Relaxed structures: Pnma HfSi(110) on Fm-3m TaN(100)

3 cells of HfSi(110) on 13 of TaN(100), with [1-11] along [01-2]; the film is strained by +4.5% and −2.1% in the plane and −0.2% along its normal. The learned potential PET-MAD placed the film on the substrate, for up to three pairs of terminations. DFT then relaxed up to 6 Å on each side of the interface, with the rest of the substrate held and the rest of the film rigid, and the same atoms of each slab alone.

The interface (42 Hf, 78 N, 42 Si and 78 Ta atoms), relaxed in r2SCAN+rVV10:
240
Lattice="3.1032 9.3095 0 -12.4126 3.1032 0 0 0 38.4" pbc="T T F"
N -9.587 3.003 7.264
N -6.484 3.003 7.264
N -3.381 3.003 7.264
N -0.277 3.003 7.264
N -9.587 6.106 7.264
N -6.484 6.106 7.264
N -3.381 6.106 7.264
N -0.277 6.106 7.264
N -9.587 9.209 7.264
N -6.484 9.209 7.264
N -3.381 9.209 7.264
N -0.277 9.209 7.264
N 2.826 9.209 7.264
Ta -4.934 1.448 7.625
Ta -1.831 1.448 7.625
Ta -11.14 4.551 7.625
Ta -8.037 4.551 7.625
Ta -4.934 4.551 7.625
Ta -1.831 4.551 7.625
Ta 1.273 4.551 7.625
Ta -8.037 7.654 7.625
Ta -4.934 7.654 7.625
Ta -1.831 7.654 7.625
Ta 1.273 7.654 7.625
Ta -8.037 10.757 7.625
Ta -4.934 10.757 7.625
Ta -9.547 3.025 9.551
Ta -6.444 3.025 9.551
Ta -3.341 3.025 9.551
Ta -0.238 3.025 9.551
Ta -9.547 6.128 9.551
Ta -6.444 6.128 9.551
Ta -3.341 6.128 9.551
Ta -0.238 6.128 9.551
Ta -9.547 9.231 9.551
Ta -6.444 9.231 9.551
Ta -3.341 9.231 9.551
Ta -0.238 9.231 9.551
Ta 2.865 9.231 9.551
N -4.892 1.476 9.802
N -1.789 1.476 9.802
N -11.098 4.58 9.802
N -7.995 4.58 9.802
N -4.892 4.58 9.802
N -1.789 4.58 9.802
N 1.314 4.58 9.802
N -7.995 7.683 9.802
N -4.892 7.683 9.802
N -1.789 7.683 9.802
N 1.314 7.683 9.802
N -7.995 10.786 9.802
N -4.892 10.786 9.802
N -9.61 3.011 11.805
N -6.507 3.011 11.805
N -3.404 3.011 11.805
N -0.301 3.011 11.805
N -9.61 6.114 11.805
N -6.507 6.114 11.805
N -3.404 6.114 11.805
N -0.301 6.114 11.805
N -9.61 9.217 11.805
N -6.507 9.217 11.805
N -3.404 9.217 11.805
N -0.301 9.217 11.805
N 2.802 9.217 11.805
Ta -4.947 1.462 12.017
Ta -1.844 1.462 12.017
Ta -11.154 4.565 12.017
Ta -8.05 4.565 12.017
Ta -4.947 4.565 12.017
Ta -1.844 4.565 12.017
Ta 1.259 4.565 12.017
Ta -8.05 7.668 12.017
Ta -4.947 7.668 12.017
Ta -1.844 7.668 12.017
Ta 1.259 7.668 12.017
Ta -8.05 10.771 12.017
Ta -4.947 10.771 12.017
Ta -6.499 3.008 14.008
Ta -3.237 3.121 14.03
Ta -9.497 3.194 14.04
Ta -0.328 3.176 14.024
Ta -9.518 5.99 14.037
Ta -0.186 6.096 14.019
Ta -6.373 6.333 14.025
Ta -3.476 6.263 13.999
Ta 2.852 9.092 14.03
Ta -6.474 9.181 14.02
Ta -9.561 9.371 14.033
Ta -3.274 9.385 14.008
Ta -0.307 9.406 14.002
N -11.261 4.61 14.157
N -4.928 4.602 14.201
N 1.411 4.574 14.214
N -7.819 4.678 14.21
N -1.867 4.78 14.242
N -1.776 7.719 14.212
N 1.173 7.75 14.232
N -1.728 1.486 14.267
N -4.855 1.658 14.273
N -8.104 7.703 14.3
N -4.828 7.87 14.335
N -7.875 10.842 14.261
N -4.972 10.809 14.262
N -6.498 3.034 16.232
N -9.579 6.029 16.236
N -3.473 6.197 16.245
N -0.182 6.201 16.217
N -3.282 9.348 16.2
N -9.587 3.089 16.281
N -3.237 3.127 16.276
N -0.323 3.175 16.25
Ta -11.279 4.606 16.327
N -6.396 6.262 16.295
N 2.906 9.137 16.286
N -6.449 9.156 16.283
N -0.291 9.331 16.28
N -9.61 9.361 16.274
Ta -7.927 4.624 16.378
Ta -4.95 4.56 16.434
Ta 1.433 4.581 16.412
Ta -1.825 4.808 16.448
Ta -1.819 7.713 16.441
Ta -1.716 1.48 16.502
Ta -4.885 1.607 16.514
Ta -8.103 7.696 16.544
Ta 1.227 7.844 16.473
Ta -7.906 10.707 16.498
Ta -4.956 10.776 16.522
Ta -4.773 7.867 16.623
Ta -9.529 3.222 18.433
Ta 0.027 3.192 18.414
N -11.036 4.658 18.435
N -1.443 4.817 18.446
Ta -3.714 2.992 18.516
N -7.995 4.543 18.539
N -5.149 4.488 18.51
Ta -6.582 6.042 18.499
Ta -9.498 6.247 18.525
Ta -2.977 6.304 18.454
N 1.235 7.643 18.514
Ta -9.528 9.204 18.549
Ta -0.418 0.159 18.567
N -5.222 1.564 18.584
N -1.832 1.918 18.593
N 1.306 4.761 18.614
N -1.562 7.749 18.593
Ta -6.368 9.253 18.589
Ta -0.223 9.375 18.64
N -8.036 10.91 18.565
N -4.856 11.101 18.633
N -4.837 7.498 18.68
N -7.935 7.741 18.915
Ta -3.601 9.473 19.046
Ta -0.136 6.21 19.399
Ta -6.55 3.151 19.524
Hf -1.763 2.603 20.68
Hf -4.727 7.021 20.736
Hf -7.985 10.997 20.683
Si -11.86 4.371 20.908
Si -2.481 5.605 20.982
Si -5.635 9.668 21.004
Si -3.92 1.071 21.062
Si -6.763 5.303 21.146
Si -10.123 9.405 21.125
Hf -7.79 7.789 21.19
Hf -4.541 3.735 21.696
Hf 1.521 8.872 21.663
Hf -9.379 4.767 22.024
Hf -3.224 9.97 22.122
Si -7.165 3.202 22.335
Hf -0.094 5.84 22.25
Si -10.278 7.311 22.368
Si -1.02 8.361 22.454
Si -11.393 3.051 22.893
Si -2.04 4.071 22.883
Si -5.204 8.234 22.931
Hf 0.126 2.591 23.295
Hf -6.093 10.914 23.329
Hf -3.01 6.757 23.384
Hf -3.13 1.626 23.711
Hf -6.223 5.775 23.746
Hf -9.35 9.91 23.735
Si -7.194 8.442 24.148
Si -4.028 4.334 24.215
Si 2.144 9.491 24.208
Si -8.268 4.134 24.423
Si 1.087 5.13 24.489
Si -2.056 9.294 24.473
Hf -6.01 2.566 24.854
Hf -9.1 6.679 24.858
Hf 0.193 7.72 24.9
Hf -10.767 3.682 25.408
Hf -1.449 4.712 25.419
Hf -4.577 8.861 25.421
Si 0.83 3.11 25.825
Si -5.379 11.409 25.829
Si -2.275 7.26 25.857
Si -3.46 2.93 26.118
Si -6.563 7.068 26.118
Si -9.666 11.205 26.118
Hf -1.278 1.462 26.543
Hf -4.381 5.599 26.543
Hf -7.484 9.737 26.543
Hf -7.549 4.645 27.043
Hf 1.76 5.679 27.043
Hf -1.343 9.817 27.043
Si -5.383 3.162 27.485
Si -8.486 7.3 27.485
Si 0.824 8.334 27.485
Si -9.626 3.002 27.71
Si -0.316 4.036 27.71
Si -3.419 8.174 27.71
Hf -10.45 5.538 28.178
Hf -1.14 6.572 28.178
Hf -4.243 10.71 28.178
Hf -2.807 3.601 28.673
Hf -5.91 7.738 28.673
Hf -9.013 11.876 28.673
Si -0.565 2.016 29.056
Si -3.668 6.154 29.056
Si -6.771 10.291 29.056
Si -4.751 1.831 29.505
Si -7.854 5.969 29.505
Si 1.456 7.003 29.505
Hf -5.663 4.471 29.803
Hf -8.767 8.608 29.803
Hf 0.543 9.643 29.803
Hf -8.884 3.494 30.179
Hf 0.426 4.528 30.179
Hf -2.678 8.666 30.179
Si -6.693 2.042 30.85
Si -9.796 6.179 30.85
Si -0.486 7.214 30.85
Si -1.576 2.801 31.095
Si -4.68 6.939 31.095
Si -7.783 11.076 31.095
Hf -11.715 4.41 31.194
Hf -2.406 5.444 31.194
Hf -5.509 9.582 31.194

The strained slab of Pnma HfSi(110) alone (42 Hf and 42 Si atoms), relaxed in r2SCAN+rVV10:
84
Lattice="3.1032 9.3095 0 -12.4126 3.1032 0 0 0 24" pbc="T T F"
Hf -1.775 2.261 6.769
Hf -4.878 6.399 6.769
Hf -7.981 10.536 6.769
Si -11.897 3.856 6.853
Si -2.587 4.891 6.853
Si -5.691 9.028 6.853
Si -6.973 4.912 7.097
Si -10.077 9.05 7.097
Si -0.767 10.084 7.097
Hf -4.66 3.302 7.752
Hf -7.763 7.439 7.752
Hf 1.546 8.474 7.752
Hf -9.465 4.424 8.174
Hf -0.156 5.458 8.174
Hf -3.259 9.596 8.174
Si -7.23 2.833 8.406
Si -10.334 6.97 8.406
Si -1.024 8.005 8.406
Si -2.103 3.697 8.897
Si -5.206 7.834 8.897
Si -8.309 11.972 8.897
Hf 0.076 2.219 9.282
Hf -3.027 6.357 9.282
Hf -6.13 10.494 9.283
Hf -3.141 1.256 9.774
Hf -6.244 5.393 9.774
Hf -9.347 9.531 9.774
Si -4.065 3.929 10.243
Si -7.168 8.067 10.243
Si 2.141 9.101 10.243
Si -8.284 3.734 10.479
Si 1.025 4.768 10.479
Si -2.078 8.906 10.479
Hf -6.041 2.154 10.908
Hf -9.144 6.291 10.908
Hf 0.165 7.325 10.908
Hf -10.79 3.278 11.418
Hf -1.481 4.313 11.418
Hf -4.584 8.45 11.418
Si 0.794 2.718 11.836
Si -2.309 6.855 11.836
Si -5.412 10.993 11.836
Si -3.478 2.544 12.134
Si -6.581 6.681 12.134
Si -9.684 10.819 12.134
Hf -1.296 1.075 12.559
Hf -4.399 5.212 12.559
Hf -7.502 9.35 12.559
Hf -7.568 4.258 13.059
Hf 1.742 5.293 13.059
Hf -1.361 9.43 13.059
Si -5.401 2.776 13.501
Si -8.504 6.913 13.501
Si 0.806 7.948 13.501
Si -9.644 2.615 13.726
Si -0.334 3.65 13.726
Si -3.438 7.787 13.726
Hf -10.468 5.151 14.194
Hf -1.158 6.185 14.194
Hf -4.261 10.323 14.194
Hf -2.825 3.214 14.689
Hf -5.928 7.352 14.689
Hf -9.031 11.489 14.689
Si -0.583 1.63 15.072
Si -3.686 5.767 15.072
Si -6.79 9.905 15.072
Si -4.769 1.445 15.52
Si -7.872 5.582 15.52
Si 1.437 6.617 15.52
Hf -5.682 4.084 15.819
Hf -8.785 8.222 15.819
Hf 0.525 9.256 15.819
Hf -8.902 3.107 16.195
Hf 0.407 4.142 16.195
Hf -2.696 8.279 16.195
Si -9.814 5.793 16.865
Si -0.505 6.827 16.865
Si -3.608 10.965 16.865
Si -1.595 2.415 17.111
Si -4.698 6.552 17.111
Si -7.801 10.69 17.111
Hf -11.733 4.023 17.21
Hf -2.424 5.058 17.21
Hf -5.527 9.195 17.21

The interface (42 Hf, 78 N, 42 Si and 78 Ta atoms), relaxed in r2SCAN+rVV10:
240
Lattice="3.1032 9.3095 0 -12.4126 3.1032 0 0 0 38.4" pbc="T T F"
N -9.587 3.003 7.087
N -6.484 3.003 7.087
N -3.381 3.003 7.087
N -0.277 3.003 7.087
N -9.587 6.106 7.087
N -6.484 6.106 7.087
N -3.381 6.106 7.087
N -0.277 6.106 7.087
N -9.587 9.209 7.087
N -6.484 9.209 7.087
N -3.381 9.209 7.087
N -0.277 9.209 7.087
N 2.826 9.209 7.087
Ta -4.934 1.448 7.448
Ta -1.831 1.448 7.448
Ta -11.14 4.551 7.448
Ta -8.037 4.551 7.448
Ta -4.934 4.551 7.448
Ta -1.831 4.551 7.448
Ta 1.273 4.551 7.448
Ta -8.037 7.654 7.448
Ta -4.934 7.654 7.448
Ta -1.831 7.654 7.448
Ta 1.273 7.654 7.448
Ta -8.037 10.757 7.448
Ta -4.934 10.757 7.448
Ta -9.547 3.025 9.373
Ta -6.444 3.025 9.373
Ta -3.341 3.025 9.373
Ta -0.238 3.025 9.373
Ta -9.547 6.128 9.373
Ta -6.444 6.128 9.373
Ta -3.341 6.128 9.373
Ta -0.238 6.128 9.373
Ta -9.547 9.231 9.373
Ta -6.444 9.231 9.373
Ta -3.341 9.231 9.373
Ta -0.238 9.231 9.373
Ta 2.865 9.231 9.373
N -4.892 1.476 9.624
N -1.789 1.476 9.624
N -11.098 4.58 9.624
N -7.995 4.58 9.624
N -4.892 4.58 9.624
N -1.789 4.58 9.624
N 1.314 4.58 9.624
N -7.995 7.683 9.624
N -4.892 7.683 9.624
N -1.789 7.683 9.624
N 1.314 7.683 9.624
N -7.995 10.786 9.624
N -4.892 10.786 9.624
N -9.61 3.011 11.628
N -6.507 3.011 11.628
N -3.404 3.011 11.628
N -0.301 3.011 11.628
N -9.61 6.114 11.628
N -6.507 6.114 11.628
N -3.404 6.114 11.628
N -0.301 6.114 11.628
N -9.61 9.217 11.628
N -6.507 9.217 11.628
N -3.404 9.217 11.628
N -0.301 9.217 11.628
N 2.802 9.217 11.628
Ta -4.947 1.462 11.839
Ta -1.844 1.462 11.839
Ta -11.154 4.565 11.839
Ta -8.05 4.565 11.839
Ta -4.947 4.565 11.839
Ta -1.844 4.565 11.839
Ta 1.259 4.565 11.839
Ta -8.05 7.668 11.839
Ta -4.947 7.668 11.839
Ta -1.844 7.668 11.839
Ta 1.259 7.668 11.839
Ta -8.05 10.771 11.839
Ta -4.947 10.771 11.839
Ta -0.161 0.084 13.826
Ta -3.258 2.939 13.815
Ta -6.344 6.028 13.85
Ta -3.496 5.98 13.847
Ta -0.107 6.123 13.842
Ta -9.53 6.242 13.828
Ta -6.448 9.406 13.844
Ta -9.497 2.947 13.853
Ta -0.262 2.895 13.862
Ta -6.54 3.036 13.857
Ta -3.205 9.147 13.861
Ta -0.445 9.14 13.856
Ta -9.614 9.185 13.864
N -1.744 4.574 14.012
N -1.849 7.418 13.995
N -7.884 7.716 13.959
N -4.919 7.728 13.99
N 1.36 7.808 13.955
N -1.87 1.341 14.069
N -4.924 1.53 14.124
N -4.901 4.381 14.123
N 1.261 4.487 14.135
N -10.943 4.608 14.111
N -8.05 4.601 14.125
N -4.78 10.722 14.101
N -8.095 10.816 14.087
N -3.246 3.023 15.98
N -6.527 9.397 16.041
N -0.231 0.065 16.092
N -0.271 2.945 16.096
N -6.556 3.005 16.086
N -6.386 5.951 16.056
N -3.483 6.091 16.083
N -0.094 6.142 16.065
N -9.471 6.207 16.095
Ta -1.762 7.516 16.149
Ta -7.821 7.661 16.119
Ta 1.463 7.691 16.084
N -9.557 9.077 16.089
N -3.296 9.15 16.131
N -0.295 9.153 16.052
N -9.572 2.972 16.228
Ta -1.731 4.64 16.238
Ta -5.032 7.703 16.161
Ta -1.882 1.404 16.291
Ta -11.014 4.671 16.34
Ta -8.173 10.811 16.336
Ta -4.895 1.52 16.371
Ta -4.897 4.358 16.359
Ta 1.253 4.47 16.382
Ta -8.099 4.575 16.434
Ta -4.879 10.715 16.363
N 1.15 7.641 18.108
N -8.176 7.707 18.134
Ta -3.164 6.019 18.248
Ta -3.329 2.929 18.261
Ta -0.404 6.011 18.3
Ta -6.554 6.151 18.256
N -4.791 7.491 18.276
N -1.852 7.668 18.287
Ta -6.39 9.024 18.256
Ta -0.282 9.129 18.268
Ta -3.561 9.18 18.326
Ta 2.976 9.237 18.304
Ta -9.609 9.404 18.339
N -1.685 1.479 18.434
N -1.748 4.34 18.4
Ta -9.666 6.096 18.37
Ta -9.429 2.892 18.499
N -11.159 4.563 18.542
N -4.924 4.695 18.514
N -7.834 10.669 18.53
N -7.934 4.493 18.632
N 1.31 4.647 18.602
N -4.792 10.828 18.57
N -1.874 10.48 18.665
Ta -6.046 2.923 19.034
Ta -0.18 3.115 19.088
Si -6.664 7.442 20.422
Si 2.276 7.961 20.431
Si -3.766 2.984 20.638
Hf -1.802 1.236 20.652
Hf -4.825 5.43 20.674
Hf -7.83 9.886 20.713
Hf -7.923 4.778 20.843
Hf 1.255 5.41 20.855
Hf -1.827 9.887 20.979
Si 0.108 8.12 21.146
Si -8.861 7.315 21.359
Si -9.935 3.022 21.474
Si -5.94 3.132 21.544
Si -0.866 3.825 21.478
Si -3.815 8.094 21.462
Hf -10.884 5.521 22.126
Hf -1.652 6.448 22.123
Hf -4.686 10.658 22.198
Hf -9.332 11.829 22.798
Hf -6.261 7.745 22.883
Hf -3.235 3.58 22.952
Si -0.948 1.919 23.104
Si -4.069 6.127 23.148
Si -7.119 10.27 23.173
Si -8.294 5.911 23.342
Si 0.988 6.896 23.279
Si -5.198 1.693 23.418
Hf -9.22 8.559 23.828
Hf 0.095 9.512 23.808
Hf -6.128 4.424 23.861
Hf -9.313 3.467 24.221
Hf -0.024 4.453 24.167
Hf -3.139 8.596 24.229
Si -10.253 6.128 24.712
Si -0.939 7.124 24.701
Si -7.158 1.98 24.756
Si -2.017 2.778 25.084
Si -5.15 6.947 25.101
Si -8.249 11.094 25.076
Hf 0.215 1.218 25.451
Hf -2.896 5.349 25.467
Hf -6.002 9.495 25.47
Hf -4.56 2.314 25.968
Hf -7.664 6.452 25.968
Hf 1.646 7.486 25.968
Si -2.287 0.727 26.384
Si -5.39 4.865 26.384
Si -8.493 9.002 26.384
Si -9.621 4.669 26.649
Si -0.312 5.703 26.649
Si -3.415 9.841 26.649
Hf -7.441 3.222 27.143
Hf -10.544 7.359 27.143
Hf -1.235 8.393 27.143
Hf -1.335 3.279 27.582
Hf -4.439 7.416 27.582
Hf -7.542 11.554 27.582
Si -11.567 4.895 27.983
Si -2.258 5.929 27.983
Si -5.361 10.067 27.983
Si -3.414 1.615 28.295
Si -6.517 5.753 28.295
Si -9.62 9.89 28.295
Hf -4.245 4.171 28.732
Hf -7.348 8.309 28.732
Hf 1.961 9.343 28.732
Hf -9.002 5.353 29.164
Hf 0.308 6.388 29.164
Hf -2.795 10.525 29.164
Si -6.77 3.796 29.846
Si -9.873 7.933 29.846
Si -0.564 8.967 29.846
Si -10.93 3.659 30.059
Si -1.62 4.694 30.059
Si -4.723 8.831 30.059
Hf 0.475 3.097 30.223
Hf -2.628 7.234 30.223
Hf -5.731 11.372 30.223
Hf -2.602 2.259 30.682
Hf -5.705 6.396 30.682
Hf -8.809 10.534 30.682
Si -0.483 0.669 31.349
Si -3.586 4.807 31.349
Si -6.689 8.944 31.349

The strained slab of Pnma HfSi(110) alone (42 Hf and 42 Si atoms), relaxed in r2SCAN+rVV10:
84
Lattice="3.1032 9.3095 0 -12.4126 3.1032 0 0 0 25.6" pbc="T T F"
Si -3.897 3.042 7.158
Si -7 7.18 7.158
Si 2.31 8.214 7.158
Hf -1.769 1.477 7.81
Hf -4.872 5.614 7.81
Hf -7.976 9.752 7.811
Hf -7.964 4.771 8.254
Hf 1.346 5.806 8.254
Hf -1.757 9.943 8.254
Si -5.881 3.182 8.397
Si -8.984 7.32 8.397
Si 0.325 8.354 8.397
Si -10.037 3.061 8.648
Si -0.728 4.096 8.648
Si -3.831 8.233 8.648
Hf -10.891 5.644 9.333
Hf -1.582 6.678 9.333
Hf -4.685 10.816 9.333
Hf -3.229 3.674 9.747
Hf -6.333 7.811 9.747
Hf -9.436 11.949 9.747
Si -0.955 2.091 10.197
Si -4.058 6.229 10.197
Si -7.161 10.367 10.197
Si -5.224 1.91 10.505
Si -8.327 6.047 10.505
Si 0.982 7.082 10.505
Hf -6.134 4.558 10.914
Hf -9.237 8.696 10.914
Hf 0.072 9.73 10.914
Hf -9.357 3.59 11.35
Hf -0.048 4.625 11.35
Hf -3.151 8.762 11.35
Si -7.174 2.147 11.86
Si -10.277 6.285 11.86
Si -0.967 7.319 11.86
Si -2.103 2.978 12.109
Si -5.206 7.116 12.109
Si -8.309 11.253 12.109
Hf 0.165 1.381 12.527
Hf -2.938 5.518 12.527
Hf -6.041 9.656 12.527
Hf -4.591 2.494 13.054
Hf -7.694 6.631 13.054
Hf 1.615 7.666 13.054
Si -2.318 0.907 13.47
Si -5.421 5.044 13.47
Si -8.524 9.182 13.47
Si -9.652 4.848 13.735
Si -0.342 5.883 13.735
Si -3.446 10.02 13.735
Hf -7.472 3.401 14.229
Hf -10.575 7.539 14.229
Hf -1.266 8.573 14.229
Hf -1.366 3.458 14.669
Hf -4.469 7.596 14.669
Hf -7.572 11.733 14.669
Si -11.598 5.074 15.07
Si -2.289 6.109 15.07
Si -5.392 10.246 15.07
Si -3.444 1.795 15.382
Si -6.548 5.932 15.382
Si -9.651 10.07 15.382
Hf -4.276 4.351 15.819
Hf -7.379 8.489 15.819
Hf 1.93 9.523 15.819
Hf -9.032 5.533 16.251
Hf 0.277 6.567 16.251
Hf -2.826 10.705 16.251
Si -6.801 3.975 16.933
Si -9.904 8.113 16.933
Si -0.595 9.147 16.933
Si -10.96 3.839 17.146
Si -1.651 4.873 17.146
Si -4.754 9.011 17.146
Hf -8.865 2.242 17.31
Hf 0.444 3.276 17.31
Hf -2.659 7.414 17.31
Hf -2.633 2.438 17.769
Hf -5.736 6.576 17.769
Hf -8.839 10.713 17.769
Si -0.514 0.849 18.435
Si -3.617 4.986 18.435
Si -6.72 9.124 18.435
